Relaxed crystal structures

Nd2NiSb2 (P63mc), relaxed in r2SCAN+rVV10:
{"group": "P6_3mc", "cell": {"a": 4.42, "c": 15.493}, "sites": [["Nd", "2b", "1/3", "2/3", 0], ["Nd", "2b", "1/3", "2/3", 0.2596], ["Ni", "2a", 0, 0, 0.1189], ["Sb", "2a", 0, 0, 0.38], ["Sb", "2b", "1/3", "2/3", 0.6311]]}

HfMoSb4 (Cm), relaxed in r2SCAN+rVV10:
{"group": "Cm", "cell": {"a": 10.294, "b": 3.65, "c": 8.406, "beta": 119.69}, "sites": [["Hf", "2a", 0, 0, 0], ["Mo", "2a", 0.3043, 0, 0.3827], ["Sb", "2a", 0.2924, 0, 0.7143], ["Sb", "2a", 0.5606, 0, 0.3078], ["Sb", "2a", 0.7559, 0, 0.0956], ["Sb", "2a", 0.9956, 0, 0.645]]}

HfMoSb4 (Cm), relaxed in r2SCANh:
{"group": "Cm", "cell": {"a": 10.279, "b": 3.646, "c": 8.423, "beta": 119.55}, "sites": [["Hf", "2a", 0, 0, 0], ["Mo", "2a", 0.3048, 0, 0.3841], ["Sb", "2a", 0.2922, 0, 0.7136], ["Sb", "2a", 0.5616, 0, 0.3086], ["Sb", "2a", 0.7575, 0, 0.0996], ["Sb", "2a", 0.9956, 0, 0.6455]]}

SbI (C2/m), relaxed in r2SCAN+rVV10:
{"group": "C2/m", "cell": {"a": 14.835, "b": 4.224, "c": 10.31, "beta": 107.56}, "sites": [["Sb", "4i", 0.1835, 0, -0.0008], ["Sb", "4i", 0.214, 0, 0.2919], ["I", "4i", 0.1303, 0, 0.625], ["I", "4i", 0.4408, 0, 0.7756]]}

GeSb4Se4 (P-3m1), relaxed in r2SCAN+rVV10:
{"group": "P-3m1", "cell": {"a": 4.078, "c": 17.028}, "sites": [["Ge", "1a", 0, 0, 0], ["Sb", "2d", "1/3", "2/3", 0.201], ["Sb", "2d", "1/3", "2/3", 0.5475], ["Se", "2c", 0, 0, 0.2908], ["Se", "2d", "1/3", "2/3", 0.9084]]}

Sb2Se (P-3m1), relaxed in r2SCAN+rVV10:
{"group": "P-3m1", "cell": {"a": 4.178, "c": 17.309}, "sites": [["Sb", "2c", 0, 0, 0.3368], ["Sb", "2d", "1/3", "2/3", 0.1031], ["Sb", "2d", "1/3", "2/3", 0.4277], ["Se", "1a", 0, 0, 0], ["Se", "2d", "1/3", "2/3", 0.8113]]}

Sb8Se3 (R-3m), relaxed in r2SCAN+rVV10:
{"group": "R-3m", "cell": {"a": 4.211, "c": 62.957}, "sites": [["Sb", "6c", 0, 0, 0.0906], ["Sb", "6c", 0, 0, 0.179], ["Sb", "6c", 0, 0, 0.3614], ["Sb", "6c", 0, 0, 0.4487], ["Se", "3a", 0, 0, 0], ["Se", "6c", 0, 0, 0.2819]]}
